Relaxed surfaces of Ca3Ti2O7 (I4/mmm)

Miller indices refer to the conventional cell with roughly a = 3.8 Å, c = 19.5 Å. A slab's termination, or an adsorbate's site, needn't be the most stable one. Unless it was free, the lattice is the bulk crystal's, which may come from another functional.

A (001) slab (9 Ca, 21 O and 6 Ti atoms), relaxed in r2SCAN+rVV10 with the first 14 atoms held:
36
Lattice="3.8316 0 0 0 3.8316 0 0 0 42.2253" pbc="T T F"
O 0 0 15.277
O 1.916 1.916 17.229
Ca 0 0 17.515
O 1.916 0 19.197
O 0 1.916 19.197
Ti 1.916 1.916 19.156
Ca 0 0 21.113
O 1.916 1.916 21.113
O 1.916 0 23.029
O 0 1.916 23.029
Ti 1.916 1.916 23.069
Ca 0 0 24.711
O 1.916 1.916 24.996
O 0 0 26.948
O 0 0 7.514
Ca 1.916 1.916 7.851
Ti 0 0 9.399
O 1.916 0 9.456
O 0 1.916 9.456
O 0 0 11.392
Ca 1.916 1.916 11.429
Ti 0 0 13.342
O 1.916 0 13.307
O 0 1.916 13.307
Ca 1.916 1.916 14.997
Ca 1.916 1.916 27.228
Ti 0 0 28.883
O 1.916 0 28.918
O 0 1.916 28.918
O 0 0 30.833
Ca 1.916 1.916 30.796
Ti 0 0 32.826
O 1.916 0 32.769
O 0 1.916 32.769
Ca 1.916 1.916 34.374
O 0 0 34.711
